Relaxed surfaces of CuIn3As2Se2 (Cmm2)

Miller indices refer to the conventional cell with roughly a = 8.4 Å, b = 8.4 Å, c = 5.9 Å. A slab's termination, or an adsorbate's site, needn't be the most stable one. Unless it was free, the lattice is the bulk crystal's, which may come from another functional.

A (111) slab (6 As, 3 Cu, 9 In and 6 Se atoms), relaxed in r2SCAN+rVV10 with the first 8 atoms held:
24
Lattice="5.9728 0 0 -0.0243 8.3902 0 0 0 25.0393" pbc="T T F"
Cu 0 0.028 11.419
Se 1.435 1.999 11.365
As 1.326 6.48 11.368
In -0.012 4.255 11.451
In 2.974 6.118 13.339
Se 4.514 8.338 13.389
In 2.986 2.129 13.548
As 4.623 4.142 13.675
As 1.509 2.288 6.852
Se 1.438 6.208 7.153
In 0.334 0.15 7.692
Cu 0.455 4.132 7.788
In 2.935 2.023 8.969
Se 4.514 4.187 9.235
In 2.929 6.35 9.269
As 4.511 0.028 9.559
As 1.324 2.263 15.595
Se 1.372 6.042 15.599
In 0.028 8.383 15.636
Cu 5.741 4.105 15.762
In 3.479 6.179 17.124
In 3.3 1.869 17.179
Se 4.617 4.016 17.917
As 4.731 8.26 17.982

A (100) slab (6 As, 3 Cu, 9 In and 6 Se atoms), relaxed in r2SCAN+rVV10 with the first 8 atoms held:
24
Lattice="5.8925 0 0 0 8.4297 0 0 0 25.131" pbc="T T F"
As 4.535 4.215 11.402
In 3.031 2.107 11.613
In 3.031 6.322 11.613
As 4.535 0 11.824
Cu 0.04 0 13.729
Se 1.386 2.034 13.729
In 5.684 4.215 13.729
Se 1.386 6.396 13.729
As 4.722 4.215 7.018
As 4.602 0 7.144
In 3.406 2.203 7.837
In 3.406 6.226 7.837
Cu 5.584 4.215 9.245
In 5.755 0 9.495
Se 1.353 2.261 9.529
Se 1.353 6.168 9.529
As 4.393 0 15.536
In 2.993 2.167 15.898
In 2.993 6.263 15.898
As 4.561 4.215 16.061
In 0.254 0 17.38
Cu 0.54 4.215 17.449
Se 1.529 2.156 18.078
Se 1.529 6.274 18.078

A (110) slab (6 As, 3 Cu, 9 In and 6 Se atoms), relaxed in r2SCAN+rVV10 with the first 12 atoms held:
24
Lattice="5.8925 0 0 0 5.9728 0 0 0 30.914" pbc="T T F"
Se 1.386 4.514 11.702
As 4.535 1.326 11.798
In 3.031 2.962 13.143
Cu 0.04 5.949 13.143
As 4.535 4.599 14.487
Se 1.386 1.411 14.584
In 5.684 2.95 16.129
In 3.031 5.936 16.129
Se 1.386 4.489 17.675
As 4.535 1.301 17.771
In 3.031 2.938 19.116
Cu 0.04 5.924 19.116
In 4.026 1.862 6.945
Cu 5.824 0.059 8.246
As 4.268 4.39 8.378
Se 1.558 1.606 8.638
In 3.048 5.913 10.15
In 5.67 3.031 10.153
Se 1.448 1.425 20.539
As 4.502 4.543 20.468
In 5.679 2.889 22.114
In 3.074 5.963 22.151
Se 0.872 5.097 23.538
As 5.047 0.885 23.801

A (001) slab (12 As, 6 Cu, 18 In and 12 Se atoms), relaxed in r2SCAN+rVV10 with the first 28 atoms held:
48
Lattice="8.464 0 0 0 8.4297 0 0 0 32.0175" pbc="T T F"
As 1.905 0 11.914
As 6.559 0 11.914
As 2.327 4.215 11.914
As 6.137 4.215 11.914
In 4.232 0 13.063
In 0 4.215 13.063
Cu 0 0 13.312
Cu 4.232 4.215 13.312
Se 0 2.034 14.657
Se 4.232 2.181 14.657
Se 4.232 6.248 14.657
Se 0 6.396 14.657
In 2.116 2.107 16.303
In 6.348 2.107 16.303
In 2.116 6.322 16.303
In 6.348 6.322 16.303
As 1.905 0 17.807
As 6.559 0 17.807
As 2.327 4.215 17.807
As 6.137 4.215 17.807
In 4.232 0 18.955
In 0 4.215 18.955
Cu 0 0 19.204
Cu 4.232 4.215 19.204
Se 0 2.034 20.55
Se 4.232 2.181 20.55
Se 4.232 6.248 20.55
Se 0 6.396 20.55
In 0 4.215 6.694
Cu 0 0 8.575
Se 4.232 1.965 8.664
Cu 4.232 4.215 8.667
Se 4.232 6.465 8.664
Se 0 2.235 8.802
Se 0 6.194 8.802
In 2.214 2.104 10.395
In 6.25 2.104 10.395
In 2.214 6.326 10.395
In 6.25 6.326 10.395
In 2.151 2.205 22.219
In 6.313 2.205 22.219
In 2.151 6.225 22.219
In 6.313 6.225 22.219
As 1.742 0 23.719
As 6.722 0 23.719
As 2.976 4.215 23.774
As 5.488 4.215 23.774
In 4.232 0 23.967

A (111) slab (6 As, 3 Cu, 9 In and 6 Se atoms), relaxed in r2SCAN+rVV10 with the first 8 atoms held:
24
Lattice="5.9728 0 0 -0.0243 8.3902 0 0 0 25.036" pbc="T T F"
In 2.974 6.118 11.365
Se 4.514 8.338 11.415
In 2.986 2.129 11.574
As 4.623 4.142 11.701
As 1.35 2.228 13.589
Cu 0 4.167 13.639
Se 1.435 6.137 13.585
In 0.012 0.003 13.671
As 4.864 8.327 6.924
Se 4.544 4.165 7.243
In 3.452 1.837 7.785
In 3.312 6.489 7.787
Cu 5.617 8.351 9.202
Se 1.376 1.904 9.371
As 1.295 6.546 9.38
In 0.048 4.254 9.496
Se 4.437 4.129 15.521
In 2.969 1.856 15.634
In 2.909 6.337 15.93
As 4.625 8.283 15.875
In 0.437 4.226 17.283
Cu 0.525 8.227 17.289
Se 1.532 1.943 17.823
As 1.567 6.338 18.137

A (110) slab (12 As, 6 Cu, 18 In and 12 Se atoms), relaxed in r2SCAN+rVV10:
48
Lattice="5.9728 0 0 0 11.785 0 0 0 32.2584" pbc="T T F"
In 1.592 2.157 7.117
Cu 5.922 0.207 8.345
As 4.247 1.761 8.438
As 5.069 6.669 8.445
Se 1.505 10.32 8.52
Se 0.888 4.981 8.805
In 0.092 8.639 10.042
In 2.938 0.165 10.09
In 3.114 6.133 10.209
In 5.738 2.954 10.251
Se 4.552 10.353 11.573
As 1.268 1.38 11.72
As 1.434 7.303 11.827
Se 4.424 4.522 11.913
Cu 0.034 5.922 13.144
Cu 5.902 11.759 13.073
In 2.843 2.81 13.195
In 3.025 8.849 13.153
As 4.552 1.331 14.479
As 4.639 7.309 14.488
Se 1.38 4.525 14.617
Se 1.399 10.449 14.559
In 5.871 2.876 16.115
In 2.984 6.114 16.101
In 0.029 8.769 16.143
In 2.916 0.222 16.157
Se 4.52 10.417 17.641
Se 4.501 4.556 17.7
As 1.261 1.416 17.77
As 1.348 7.224 17.78
Cu 5.866 0.029 19.115
In 2.875 2.956 19.105
In 3.057 8.702 19.064
Cu 5.97 5.866 19.185
Se 1.476 10.414 20.346
As 4.466 1.411 20.432
As 4.632 7.272 20.539
Se 1.348 4.46 20.686
In 2.787 0.241 22.049
In 0.162 8.847 22.007
In 5.808 2.747 22.216
In 2.962 6.057 22.169
Se 5.012 10.873 23.453
Se 4.395 4.427 23.738
As 0.831 0.777 23.813
As 1.653 7.653 23.82
Cu 5.951 6.1 23.914
In 4.308 8.05 25.141

A (021) slab (6 As, 3 Cu, 9 In and 6 Se atoms), relaxed in r2SCAN+rVV10 with the first 12 atoms held:
24
Lattice="8.3903 0 0 -4.1211 7.3085 0 0 0 24.6244" pbc="T T F"
In 2.281 3.569 10.427
In 4.135 0.035 10.598
Cu 8.362 0.017 10.572
In 6.27 3.689 10.598
Se -4.073 7.28 13.009
Se 2.257 3.583 13.129
As 4.244 0.216 13.187
As 6.166 3.506 13.187
In -1.857 5.986 13.855
Cu 4.224 2.434 14
In -0.003 2.452 14.026
In 2.132 6.106 14.026
In -2.668 6.463 7.826
Se 0.062 4.863 9.588
Se 6.357 1.188 9.673
As 4.26 5.125 9.748
As 1.897 1.081 9.756
Se 4.059 2.14 16.494
Se -1.971 6.062 16.539
As 0.445 2.312 16.61
Cu -0.155 4.562 16.567
In 4.26 4.683 16.573
In 6.5 1.233 16.673
As 1.929 5.858 16.653

A (001) slab (6 As, 3 Cu, 9 In and 6 Se atoms), relaxed in r2SCAN+rVV10 with the first 14 atoms held:
24
Lattice="5.9728 0 0 0.0243 5.9728 0 0 0 31.7683" pbc="T T F"
As 1.35 1.344 11.665
As 4.647 4.628 11.665
In 2.999 2.986 12.813
Cu 0 0 13.063
Se 4.538 1.441 14.408
Se 1.459 4.532 14.408
In 2.986 0 16.053
In 0.012 2.986 16.053
As 1.35 1.344 17.558
As 4.647 4.628 17.558
In 2.999 2.986 18.706
Cu 0 0 18.955
Se 4.538 1.441 20.301
Se 1.459 4.532 20.301
Cu 0 0 8.519
Se 4.382 1.597 8.496
Se 1.615 4.376 8.496
In 2.986 0 10.091
In 0.012 2.986 10.091
In 2.986 0 21.95
In 0.012 2.986 21.95
As 1.221 1.216 23.545
As 4.776 4.756 23.545
In 2.999 2.986 23.75

A (010) slab (6 As, 3 Cu, 9 In and 6 Se atoms), relaxed in r2SCAN+rVV10 with the first 8 atoms held:
24
Lattice="5.8925 0 0 0 8.464 0 0 0 24.951" pbc="T T F"
In 5.684 0 11.385
As 4.535 2.327 11.385
Cu 0.04 4.232 11.385
As 4.535 6.137 11.385
Se 1.386 4.232 13.418
In 3.031 2.116 13.492
In 3.031 6.348 13.492
Se 1.386 0 13.566
As 4.381 1.907 6.915
As 4.381 6.557 6.915
In 5.396 4.232 7.54
Cu 5.476 0 7.771
In 3.11 2.103 9.151
In 3.11 6.361 9.151
Se 1.43 0 9.307
Se 1.467 4.232 9.444
As 4.589 1.858 15.624
In 5.648 4.232 15.558
As 4.589 6.606 15.624
Cu 0.222 0 15.713
In 2.602 2.047 17.225
In 2.602 6.417 17.225
Se 1.268 4.232 17.838
Se 1.194 0 17.947

A (150) slab (28 As, 14 Cu, 42 In and 28 Se atoms), relaxed in r2SCAN+rVV10:
112
Lattice="11.785 0 0 0 21.5757 0 0 0 25.9142" pbc="T T F"
As 10.293 19.327 7.275
Se 1.293 8.709 7.504
As 4.901 19.861 7.506
Se 7.414 8.683 7.572
As 4.299 15.221 8.089
Se 7.156 4.399 8.246
Se 1.266 4.626 8.221
Cu 11.766 20.786 8.17
As 10.473 14.85 8.306
In 5.462 17.498 8.307
In 1.887 11.305 8.354
In 11.402 17.274 8.455
In 8.392 6.636 8.63
In 2.618 6.832 8.614
As 10.233 11.371 8.731
Se 7.228 0.287 9.053
As 4.485 11.496 9.086
Cu 0.05 13.066 9.2
In 2.652 2.803 9.338
Cu 5.488 13.64 9.286
Se 1.545 0.403 9.351
In 8.536 2.518 9.367
In 11.313 9.139 9.519
In 5.747 9.22 9.479
In 3.321 19.832 9.517
In 9.011 19.808 9.491
As 10.461 6.751 10.154
As 4.642 6.896 10.154
Se 7.402 17.76 10.224
Se 1.588 17.882 10.203
Cu 6.061 4.977 10.343
In 9.029 15.619 10.34
Cu 0.249 4.96 10.416
In 3.287 15.761 10.413
As 10.591 3.093 10.822
Se 7.306 13.631 10.814
As 4.691 3.078 10.861
Se 1.605 13.689 10.911
In 9.1 11.623 11.105
In 5.75 0.674 11.27
In 11.567 0.73 11.399
In 3.264 11.603 11.417
Se 1.413 9.574 11.629
Se 7.331 9.596 11.705
As 10.437 20.018 11.719
As 4.62 20.001 11.798
Cu 0.192 18.251 12.145
In 8.952 7.53 12.173
In 3.062 7.555 12.172
Cu 6.072 18.162 12.23
Se 7.334 5.361 12.428
As 10.548 16.37 12.355
Se 1.484 5.351 12.504
As 4.598 16.347 12.604
In 9.042 3.338 12.932
In 11.689 14.112 12.931
In 3.15 3.283 12.983
In 5.796 14.084 12.983
As 10.491 11.85 13.31
Se 7.376 1.269 13.41
Se 1.441 1.26 13.487
As 4.656 11.826 13.559
Cu 0.179 10.034 13.684
In 8.955 20.641 13.742
In 3.06 20.667 13.741
Cu 6.084 9.945 13.769
As 10.512 8.196 14.117
As 4.545 8.178 14.195
Se 1.439 18.601 14.209
Se 7.306 18.622 14.286
In 5.675 5.891 14.516
In 9.156 16.593 14.497
In 11.642 5.947 14.644
In 3.207 16.573 14.809
Se 7.498 14.508 15.003
As 4.699 3.527 15.092
As 10.583 3.543 15.053
Se 1.413 14.566 15.1
Cu 6.142 1.661 15.499
In 9.179 12.436 15.501
Cu 0.168 1.644 15.571
In 3.137 12.577 15.574
Se 7.481 10.314 15.711
Se 1.509 10.436 15.69
As 10.534 21.3 15.761
As 4.569 21.446 15.761
In 3.118 8.388 16.423
In 9.213 8.364 16.397
In 11.639 18.977 16.435
In 5.421 19.058 16.396
In 2.643 4.103 16.548
In 8.544 3.818 16.576
Se 7.437 6.218 16.563
Cu 11.38 14.556 16.628
Cu 5.943 15.13 16.714
As 10.377 16.7 16.828
Se 1.336 6.334 16.861
As 4.34 16.826 17.183
In 8.511 21.364 17.3
In 2.499 21.561 17.284
In 5.51 10.923 17.459
In 11.355 10.698 17.607
As 4.58 13.346 17.608
In 7.779 16.891 17.56
Se 7.158 1.994 17.693
Se 1.264 2.221 17.668
Cu 5.873 7.41 17.744
As 10.191 12.976 17.825
Se 1.522 19.513 18.343
As 10.793 8.335 18.408
Se 7.185 19.487 18.41
As 4.401 8.869 18.639

A (312) slab (12 As, 6 Cu, 18 In and 12 Se atoms), relaxed in r2SCAN+rVV10 with the first 19 atoms held:
48
Lattice="8.3903 0 0 4.1729 12.6494 0 0 0 25.9278" pbc="T T F"
As 4.261 3.615 10.835
Cu 8.397 11.26 11.131
In 4.17 11.25 11.161
As 10.339 12.545 11.529
Se 6.43 12.637 11.558
In 10.689 7.811 11.954
In 6.287 7.743 12.152
Se 8.473 9.253 12.514
As 4.279 9.25 12.816
Cu 4.241 4.246 13.112
In 8.405 4.235 13.142
As 6.183 5.531 13.51
Se 2.274 5.623 13.539
In 6.533 0.797 13.935
In 2.132 0.728 14.132
Se 4.317 2.238 14.494
As 8.513 2.235 14.796
Cu 4.258 9.881 15.093
In 8.422 9.87 15.123
In 6.364 9.026 7.195
As 1.931 1.638 7.354
Se 6.405 1.546 7.558
In 4.096 0.277 7.737
Cu 8.431 0.344 7.864
Se 4.328 10.718 8.539
In 10.413 9.541 8.672
As 8.115 10.582 8.814
As 10.367 7.025 9.412
Se 6.471 7.161 9.515
In 4.256 5.805 9.557
In 2.258 2.198 9.85
Cu 8.39 5.832 9.752
In 6.289 2.108 10.104
Se 8.47 3.619 10.548
As 6.182 11.168 15.47
Se 10.689 11.269 15.512
In 6.419 6.485 15.977
In 10.48 6.536 16.121
Se 4.259 7.921 16.542
As 8.427 7.955 16.863
Cu 8.307 2.896 17.068
In 4.198 3.057 17.115
As 1.851 4.158 17.233
Se 6.402 4.318 17.55
In 6.429 12.564 17.609
In 6.262 0.034 17.7
Se 8.463 0.943 18.611
As 4.218 1.003 18.883

A (150) slab (14 As, 7 Cu, 21 In and 14 Se atoms), relaxed in r2SCAN+rVV10 with the first 20 atoms held:
56
Lattice="5.8925 0 0 0 21.5757 0 0 0 25.5733" pbc="T T F"
As 4.535 3.105 10.849
Se 1.386 13.672 10.818
In 5.684 0.823 11.304
In 3.031 11.611 11.304
Se 1.386 9.55 11.789
As 4.535 20.117 11.758
In 3.031 7.461 12.13
Cu 0.04 18.249 12.13
Se 1.386 5.371 12.471
As 4.535 16.38 12.503
In 3.031 3.31 12.957
In 5.684 14.098 12.957
Se 1.386 1.249 13.443
As 4.535 11.816 13.412
Cu 0.04 9.948 13.784
In 3.031 20.736 13.784
Se 1.386 18.646 14.125
As 4.535 8.079 14.156
In 5.684 5.797 14.611
In 3.031 16.585 14.611
As 4.286 19.486 7.199
Se 1.226 8.821 7.52
In 1.732 11.858 7.781
As 4.359 15.053 8.131
Cu 5.785 20.916 8.074
Se 1.15 4.667 8.207
In 5.415 17.396 8.304
In 2.505 6.908 8.55
As 4.274 11.398 9.012
Cu 5.606 13.332 9.143
In 2.571 2.846 9.242
Se 1.5 0.452 9.253
In 3.2 19.793 9.534
In 5.563 9.244 9.629
As 4.546 6.849 10.086
Se 1.448 17.833 10.166
Cu 0.091 4.962 10.399
In 3.164 15.688 10.364
Se 1.393 14.496 15.004
As 4.616 3.43 15.055
In 3.113 12.491 15.498
Cu 0.089 1.519 15.562
Se 1.466 10.371 15.694
As 4.604 21.173 15.832
In 3.127 8.321 16.384
In 5.659 18.725 16.403
Cu 5.482 14.853 16.475
In 2.594 3.947 16.553
Se 1.362 6.211 16.762
As 4.088 16.684 17.011
In 2.496 21.35 17.285
In 5.403 10.91 17.465
Se 1.247 2.057 17.629
As 4.262 13.259 17.717
Se 1.391 19.375 18.333
As 4.457 8.799 18.532
